Relaxed structures from a DFT study of CH3C(CH2)NC(CH3)NC(CH2)CH2 adsorbed on Cu(111)

They can include metastable forms and reference structures, such as a clean host or a free molecule. Learned potentials proposed many of the starting structures, and made any amorphous part.

A slab (C8Cu100H12N2), relaxed in rev-vdW-DF2 with the first 50 atoms held:
122
Lattice="12.7551 0 0 -6.3776 11.0463 0 0 0 25" pbc="T T F"
Cu 1.275 0.736 6
Cu 3.826 0.736 6
Cu 6.378 0.736 6
Cu 8.929 0.736 6
Cu 11.48 0.736 6
Cu 0 2.946 6
Cu 2.551 2.946 6
Cu 5.102 2.946 6
Cu 7.653 2.946 6
Cu 10.204 2.946 6
Cu -1.276 5.155 6
Cu 1.275 5.155 6
Cu 3.826 5.155 6
Cu 6.378 5.155 6
Cu 8.929 5.155 6
Cu -2.551 7.364 6
Cu 0 7.364 6
Cu 2.551 7.364 6
Cu 5.102 7.364 6
Cu 7.653 7.364 6
Cu -3.827 9.573 6
Cu -1.276 9.573 6
Cu 1.275 9.573 6
Cu 3.826 9.573 6
Cu 6.378 9.573 6
Cu 0 0 8.083
Cu 2.551 0 8.083
Cu 5.102 0 8.083
Cu 7.653 0 8.083
Cu 10.204 0 8.083
Cu -1.276 2.209 8.083
Cu 1.276 2.209 8.083
Cu 3.826 2.209 8.083
Cu 6.378 2.209 8.083
Cu 8.929 2.209 8.083
Cu -2.551 4.418 8.083
Cu 0 4.418 8.083
Cu 2.551 4.418 8.083
Cu 5.102 4.418 8.083
Cu 7.653 4.418 8.083
Cu -3.827 6.628 8.083
Cu -1.276 6.628 8.083
Cu 1.275 6.628 8.083
Cu 3.826 6.628 8.083
Cu 6.378 6.628 8.083
Cu -5.102 8.837 8.083
Cu -2.551 8.837 8.083
Cu 0 8.837 8.083
Cu 2.551 8.837 8.083
Cu 5.102 8.837 8.083
Cu -0.004 1.479 10.143
Cu 2.543 1.477 10.137
Cu 5.095 1.472 10.141
Cu 7.651 1.468 10.142
Cu 10.203 1.473 10.144
Cu -1.283 3.682 10.133
Cu 6.378 3.687 10.14
Cu 8.928 3.687 10.142
Cu 7.645 5.899 10.14
Cu 1.26 8.101 10.13
Cu 3.829 8.107 10.133
Cu 6.377 8.106 10.138
Cu -5.11 10.315 10.136
Cu 2.55 10.316 10.134
Cu 5.101 10.319 10.146
Cu 1.264 3.717 10.188
Cu 3.826 3.699 10.166
Cu -2.555 5.921 10.162
Cu 0.006 5.894 10.16
Cu 2.549 5.87 10.213
Cu 5.075 5.883 10.185
Cu -3.819 8.098 10.179
Cu -1.303 8.107 10.226
Cu -2.546 10.299 10.168
Cu -0.027 10.299 10.165
Cu 1.254 0.746 12.212
Cu 8.931 0.746 12.211
Cu 11.471 0.74 12.217
Cu 3.807 0.766 12.196
Cu 6.391 0.764 12.2
Cu -0.025 2.932 12.21
Cu 2.538 2.922 12.172
Cu 5.134 2.927 12.183
Cu 7.66 2.943 12.213
Cu 10.192 2.934 12.209
Cu -1.311 5.11 12.152
Cu 8.898 5.128 12.196
Cu 6.395 5.151 12.207
Cu 0.057 7.364 12.152
Cu 2.601 7.411 12.154
Cu 5.106 7.384 12.201
Cu 7.6 7.371 12.208
Cu -3.881 9.608 12.184
Cu 1.305 9.609 12.167
Cu 3.833 9.595 12.211
Cu 6.361 9.588 12.215
Cu -2.665 7.326 12.345
Cu -1.295 9.661 12.334
Cu 1.26 5.141 12.352
Cu 3.884 5.119 12.368
N -0.203 7.232 14.074
H 2.957 3.527 14.329
N 1.541 5.784 14.298
C -1.381 7.94 14.417
C -1.291 9.368 14.417
C 3.525 4.454 14.478
C -2.581 7.2 14.496
H -2.509 6.13 14.704
H -0.322 9.784 14.711
C 2.809 5.61 14.787
H -2.156 9.903 14.821
H 4.524 4.332 14.898
C 0.612 6.591 14.877
H -3.471 7.705 14.877
H 3.128 7.71 15.23
H 4.571 6.675 15.398
C 3.484 6.72 15.552
C 0.469 6.696 16.372
H 3.298 6.616 16.633
H -0.594 6.771 16.64
H 0.966 7.605 16.745
H 0.907 5.824 16.873

A slab (C8Cu100H12N2), relaxed in rev-vdW-DF2 with the first 50 atoms held:
122
Lattice="12.7551 0 0 -6.3776 11.0463 0 0 0 25" pbc="T T F"
Cu 1.275 0.736 6
Cu 3.826 0.736 6
Cu 6.378 0.736 6
Cu 8.929 0.736 6
Cu 11.48 0.736 6
Cu 0 2.946 6
Cu 2.551 2.946 6
Cu 5.102 2.946 6
Cu 7.653 2.946 6
Cu 10.204 2.946 6
Cu -1.276 5.155 6
Cu 1.275 5.155 6
Cu 3.826 5.155 6
Cu 6.378 5.155 6
Cu 8.929 5.155 6
Cu -2.551 7.364 6
Cu 0 7.364 6
Cu 2.551 7.364 6
Cu 5.102 7.364 6
Cu 7.653 7.364 6
Cu -3.827 9.573 6
Cu -1.276 9.573 6
Cu 1.275 9.573 6
Cu 3.826 9.573 6
Cu 6.378 9.573 6
Cu 0 0 8.083
Cu 2.551 0 8.083
Cu 5.102 0 8.083
Cu 7.653 0 8.083
Cu 10.204 0 8.083
Cu -1.276 2.209 8.083
Cu 1.276 2.209 8.083
Cu 3.826 2.209 8.083
Cu 6.378 2.209 8.083
Cu 8.929 2.209 8.083
Cu -2.551 4.418 8.083
Cu 0 4.418 8.083
Cu 2.551 4.418 8.083
Cu 5.102 4.418 8.083
Cu 7.653 4.418 8.083
Cu -3.827 6.628 8.083
Cu -1.276 6.628 8.083
Cu 1.275 6.628 8.083
Cu 3.826 6.628 8.083
Cu 6.378 6.628 8.083
Cu -5.102 8.837 8.083
Cu -2.551 8.837 8.083
Cu 0 8.837 8.083
Cu 2.551 8.837 8.083
Cu 5.102 8.837 8.083
Cu -0.012 1.468 10.138
Cu 2.542 1.475 10.146
Cu 5.094 1.485 10.149
Cu 7.662 1.481 10.131
Cu 10.201 1.462 10.129
Cu 1.268 3.685 10.14
Cu 6.381 3.693 10.149
Cu 2.544 5.894 10.149
Cu 5.103 5.898 10.149
Cu -3.822 8.102 10.142
Cu 3.815 8.1 10.148
Cu 6.369 8.1 10.142
Cu -5.114 10.312 10.136
Cu 2.543 10.304 10.138
Cu 5.092 10.301 10.147
Cu -1.282 3.691 10.159
Cu 3.825 3.691 10.151
Cu 8.93 3.706 10.166
Cu -2.535 5.883 10.202
Cu -0.025 5.901 10.18
Cu 7.677 5.887 10.173
Cu -1.275 8.123 10.159
Cu 1.246 8.091 10.178
Cu -2.541 10.315 10.18
Cu -0.021 10.312 10.171
Cu 1.263 0.737 12.209
Cu 8.918 0.726 12.204
Cu 11.468 0.714 12.212
Cu 3.805 0.811 12.213
Cu 6.397 0.805 12.172
Cu 0.022 2.88 12.196
Cu 10.178 2.868 12.169
Cu 2.55 2.965 12.213
Cu 5.101 2.983 12.216
Cu 7.643 2.958 12.203
Cu 1.302 5.15 12.197
Cu 3.822 5.172 12.22
Cu 6.366 5.171 12.211
Cu 2.532 7.371 12.22
Cu 5.084 7.373 12.216
Cu 7.618 7.393 12.191
Cu -2.594 7.46 12.158
Cu -3.88 9.62 12.187
Cu 1.29 9.594 12.195
Cu 3.814 9.57 12.215
Cu 6.354 9.579 12.221
Cu -1.216 5.005 12.281
Cu 8.931 5.146 12.348
Cu -0.024 7.394 12.264
Cu -1.272 9.691 12.303
N -1.503 7.214 13.869
C 9.589 5.451 14.324
C -1.778 5.864 14.259
N -1.389 9.457 14.289
C -0.69 4.991 14.404
H 0.307 5.415 14.547
H 8.891 6.241 14.624
H -0.857 3.982 14.786
H 9.411 4.495 14.829
C -1.49 8.237 14.767
H 0.834 10.947 14.805
H 3.088 0.149 14.893
C -1.261 10.603 15.12
C 4.073 0.384 15.302
C 0.119 10.866 15.645
H 4.185 1.309 15.868
H 6.535 0.749 16.228
C -1.571 7.938 16.237
H 0.47 10.032 16.274
H -2.36 7.201 16.438
H -0.621 7.499 16.581
H -1.775 8.849 16.811

A slab (C8Cu100H12N2), relaxed in rev-vdW-DF2 with the first 50 atoms held:
122
Lattice="12.7551 0 0 -6.3776 11.0463 0 0 0 25" pbc="T T F"
Cu 1.275 0.736 6
Cu 3.826 0.736 6
Cu 6.378 0.736 6
Cu 8.929 0.736 6
Cu 11.48 0.736 6
Cu 0 2.946 6
Cu 2.551 2.946 6
Cu 5.102 2.946 6
Cu 7.653 2.946 6
Cu 10.204 2.946 6
Cu -1.276 5.155 6
Cu 1.275 5.155 6
Cu 3.826 5.155 6
Cu 6.378 5.155 6
Cu 8.929 5.155 6
Cu -2.551 7.364 6
Cu 0 7.364 6
Cu 2.551 7.364 6
Cu 5.102 7.364 6
Cu 7.653 7.364 6
Cu -3.827 9.573 6
Cu -1.276 9.573 6
Cu 1.275 9.573 6
Cu 3.826 9.573 6
Cu 6.378 9.573 6
Cu 0 0 8.083
Cu 2.551 0 8.083
Cu 5.102 0 8.083
Cu 7.653 0 8.083
Cu 10.204 0 8.083
Cu -1.276 2.209 8.083
Cu 1.276 2.209 8.083
Cu 3.826 2.209 8.083
Cu 6.378 2.209 8.083
Cu 8.929 2.209 8.083
Cu -2.551 4.418 8.083
Cu 0 4.418 8.083
Cu 2.551 4.418 8.083
Cu 5.102 4.418 8.083
Cu 7.653 4.418 8.083
Cu -3.827 6.628 8.083
Cu -1.276 6.628 8.083
Cu 1.275 6.628 8.083
Cu 3.826 6.628 8.083
Cu 6.378 6.628 8.083
Cu -5.102 8.837 8.083
Cu -2.551 8.837 8.083
Cu 0 8.837 8.083
Cu 2.551 8.837 8.083
Cu 5.102 8.837 8.083
Cu -0.008 1.475 10.146
Cu 2.546 1.472 10.131
Cu 10.195 1.478 10.144
Cu -1.281 3.686 10.147
Cu 1.27 3.686 10.14
Cu 8.929 3.688 10.129
Cu -2.55 5.897 10.143
Cu -0.004 5.899 10.142
Cu 7.653 5.898 10.13
Cu -3.83 8.106 10.141
Cu -1.273 8.105 10.139
Cu -5.105 10.309 10.141
Cu -2.55 10.309 10.135
Cu 2.541 10.307 10.139
Cu 5.098 10.312 10.142
Cu 5.106 1.486 10.204
Cu 7.627 1.462 10.171
Cu 3.826 3.681 10.161
Cu 6.349 3.676 10.151
Cu 2.56 5.896 10.187
Cu 5.083 5.914 10.187
Cu 1.289 8.091 10.166
Cu 3.826 8.083 10.219
Cu 6.356 8.098 10.168
Cu -0.011 10.33 10.172
Cu 7.684 2.961 12.148
Cu 6.438 5.17 12.14
Cu 1.251 0.737 12.212
Cu 3.772 0.705 12.169
Cu 8.925 0.752 12.209
Cu 11.469 0.76 12.216
Cu -0.028 2.945 12.215
Cu 2.488 2.907 12.18
Cu 10.199 2.954 12.211
Cu 1.222 5.136 12.185
Cu 3.794 5.085 12.206
Cu -1.293 5.157 12.214
Cu 8.942 5.164 12.207
Cu -2.557 7.367 12.213
Cu -0.036 7.366 12.206
Cu 7.686 7.375 12.197
Cu -3.837 9.572 12.207
Cu -1.297 9.557 12.196
Cu 1.262 9.589 12.201
Cu 3.812 9.645 12.185
Cu 6.385 9.623 12.197
Cu 5.072 2.93 12.278
Cu 2.493 7.389 12.332
Cu 5.179 7.458 12.349
Cu 6.37 0.711 12.366
N 4.34 5.258 14.084
N 5.283 3.187 14.271
C 4.188 6.627 14.393
C 2.842 7.141 14.371
H 4.731 0.603 14.457
C 5.337 7.439 14.5
C 5.772 0.877 14.644
H 2.072 6.429 14.688
H 6.297 6.963 14.709
C 6.104 2.205 14.816
C 5.014 4.378 14.824
H 2.719 8.145 14.789
H 5.222 8.463 14.862
H 7.86 3.468 14.959
H 6.423 0.105 15.056
H 8.135 1.748 15.345
C 7.423 2.579 15.442
C 5.323 4.683 16.268
H 6.365 5.011 16.396
H 7.309 2.796 16.515
H 4.67 5.484 16.635
H 5.172 3.785 16.882

A slab (C8Cu100H12N2), relaxed in rev-vdW-DF2 with the first 50 atoms held:
122
Lattice="12.7551 0 0 -6.3776 11.0463 0 0 0 25" pbc="T T F"
Cu 1.275 0.736 6
Cu 3.826 0.736 6
Cu 6.378 0.736 6
Cu 8.929 0.736 6
Cu 11.48 0.736 6
Cu 0 2.946 6
Cu 2.551 2.946 6
Cu 5.102 2.946 6
Cu 7.653 2.946 6
Cu 10.204 2.946 6
Cu -1.276 5.155 6
Cu 1.275 5.155 6
Cu 3.826 5.155 6
Cu 6.378 5.155 6
Cu 8.929 5.155 6
Cu -2.551 7.364 6
Cu 0 7.364 6
Cu 2.551 7.364 6
Cu 5.102 7.364 6
Cu 7.653 7.364 6
Cu -3.827 9.573 6
Cu -1.276 9.573 6
Cu 1.275 9.573 6
Cu 3.826 9.573 6
Cu 6.378 9.573 6
Cu 0 0 8.083
Cu 2.551 0 8.083
Cu 5.102 0 8.083
Cu 7.653 0 8.083
Cu 10.204 0 8.083
Cu -1.276 2.209 8.083
Cu 1.276 2.209 8.083
Cu 3.826 2.209 8.083
Cu 6.378 2.209 8.083
Cu 8.929 2.209 8.083
Cu -2.551 4.418 8.083
Cu 0 4.418 8.083
Cu 2.551 4.418 8.083
Cu 5.102 4.418 8.083
Cu 7.653 4.418 8.083
Cu -3.827 6.628 8.083
Cu -1.276 6.628 8.083
Cu 1.275 6.628 8.083
Cu 3.826 6.628 8.083
Cu 6.378 6.628 8.083
Cu -5.102 8.837 8.083
Cu -2.551 8.837 8.083
Cu 0 8.837 8.083
Cu 2.551 8.837 8.083
Cu 5.102 8.837 8.083
Cu 5.1 1.488 10.143
Cu 7.642 1.484 10.142
Cu 6.372 3.698 10.143
Cu 8.927 3.687 10.143
Cu -0.006 5.888 10.143
Cu 2.544 5.887 10.136
Cu 5.111 5.901 10.132
Cu 7.651 5.902 10.145
Cu -3.834 8.102 10.145
Cu 1.266 8.097 10.148
Cu 3.826 8.093 10.133
Cu -2.558 10.314 10.142
Cu 2.537 10.309 10.142
Cu -0.03 1.462 10.173
Cu 2.552 1.488 10.152
Cu 10.198 1.465 10.155
Cu -1.257 3.664 10.176
Cu 1.28 3.659 10.186
Cu 3.81 3.677 10.176
Cu -2.552 5.889 10.15
Cu -1.282 8.1 10.152
Cu 6.376 8.134 10.175
Cu -5.117 10.319 10.173
Cu -0.011 10.31 10.151
Cu 5.101 10.321 10.2
Cu 3.862 0.725 12.182
Cu 6.358 0.735 12.216
Cu 8.833 0.723 12.197
Cu 1.327 0.758 12.152
Cu 5.149 2.965 12.21
Cu 7.644 2.961 12.21
Cu 10.158 2.973 12.197
Cu -1.28 5.152 12.218
Cu 1.262 5.179 12.188
Cu 3.848 5.209 12.172
Cu 6.382 5.178 12.211
Cu 8.92 5.166 12.217
Cu -2.559 7.359 12.217
Cu -0.021 7.359 12.216
Cu 2.522 7.352 12.21
Cu 5.09 7.366 12.201
Cu 7.654 7.367 12.211
Cu 3.741 9.512 12.174
Cu -3.81 9.563 12.19
Cu -1.286 9.566 12.223
Cu 1.233 9.557 12.219
Cu 11.29 0.718 12.281
Cu -0.011 2.94 12.272
Cu 2.623 3.005 12.31
Cu 6.346 9.566 12.346
N 0.602 1.546 13.878
C 12.335 0.622 14.266
N 2.465 2.8 14.295
C 6.309 10.264 14.326
C 11.029 1.112 14.411
H 10.885 2.184 14.564
H -5.41 10.066 14.625
H 10.245 0.452 14.787
C 1.466 2.092 14.774
H 2.517 5.477 14.815
H 5.578 9.62 14.828
H 4.958 2.146 14.895
C 3.359 3.528 15.127
C 4.621 3.1 15.306
C 2.834 4.831 15.654
H 5.338 3.696 15.871
C 1.242 1.882 16.245
H 3.595 5.363 16.239
H 1.942 4.676 16.283
H 1.012 0.828 16.452
H 0.376 2.475 16.582
H 2.126 2.177 16.822
